Relaxed structures: P6/mmm ScB2(11-20) on P63mc GaN(11-20)

3 cells of ScB2(11-20) on 2 of GaN(11-20), with [1-100] along [1-100]; the film is strained by +1.2% and −2.1% in the plane and +0.3% along its normal. The learned potential PET-MAD placed the film on the substrate, for up to three pairs of terminations. DFT then relaxed up to 6 Å on each side of the interface, with the rest of the substrate held and the rest of the film rigid, and the same atoms of each slab alone.

The strained slab of P6/mmm ScB2(11-20) alone (48 B and 24 Sc atoms), relaxed in r2SCAN+rVV10:
72
Lattice="0 5.512 0 -10.3655 0 0 0 0 25.6" pbc="T T F"
Sc -7.418 3.135 7.164
Sc -3.962 3.134 7.164
Sc -0.508 3.134 7.164
B -9.146 1.199 7.443
B -5.69 1.199 7.443
B -2.235 1.199 7.443
B -9.146 5.069 7.443
B -5.69 5.069 7.443
B -2.235 5.069 7.443
B -9.146 2.239 8.835
B -5.691 2.239 8.835
B -2.235 2.239 8.835
B -9.146 4.03 8.835
B -5.69 4.03 8.835
B -2.235 4.03 8.835
Sc -7.418 0.378 8.899
Sc -3.963 0.378 8.899
Sc -0.508 0.378 8.899
B -9.146 1.302 10.447
B -5.691 1.302 10.447
B -2.235 1.303 10.447
Sc -7.418 3.134 10.411
Sc -3.963 3.134 10.411
Sc -0.508 3.134 10.411
B -9.146 4.966 10.447
B -5.69 4.966 10.447
B -2.235 4.966 10.447
Sc -7.418 0.378 12.002
Sc -3.963 0.378 12.002
Sc -0.508 0.378 12.002
B -9.146 2.221 12.011
B -5.69 2.221 12.012
B -2.235 2.221 12.012
B -9.146 4.047 12.012
B -5.691 4.047 12.011
B -2.235 4.047 12.011
B -9.146 1.298 13.582
B -5.691 1.298 13.582
B -2.235 1.298 13.582
Sc -7.418 3.134 13.582
Sc -3.963 3.134 13.582
Sc -0.508 3.134 13.582
B -9.146 4.97 13.582
B -5.691 4.97 13.582
B -2.236 4.97 13.582
B -9.145 2.209 15.133
B -5.69 2.209 15.133
B -2.235 2.209 15.133
B -9.146 4.058 15.134
B -5.691 4.058 15.134
B -2.236 4.058 15.134
Sc -7.417 0.379 15.157
Sc -3.962 0.379 15.157
Sc -0.507 0.379 15.157
B -9.145 1.273 16.743
B -5.69 1.273 16.743
B -2.235 1.273 16.743
Sc -7.417 3.135 16.656
Sc -3.962 3.135 16.656
Sc -0.507 3.135 16.656
B -9.147 4.993 16.741
B -5.692 4.993 16.741
B -2.236 4.993 16.741
B -9.144 2.319 18.113
B -5.689 2.319 18.113
B -2.234 2.319 18.113
B -9.145 3.949 18.115
B -5.69 3.949 18.115
B -2.235 3.949 18.115
Sc -7.415 0.377 18.352
Sc -3.96 0.377 18.352
Sc -0.505 0.377 18.352
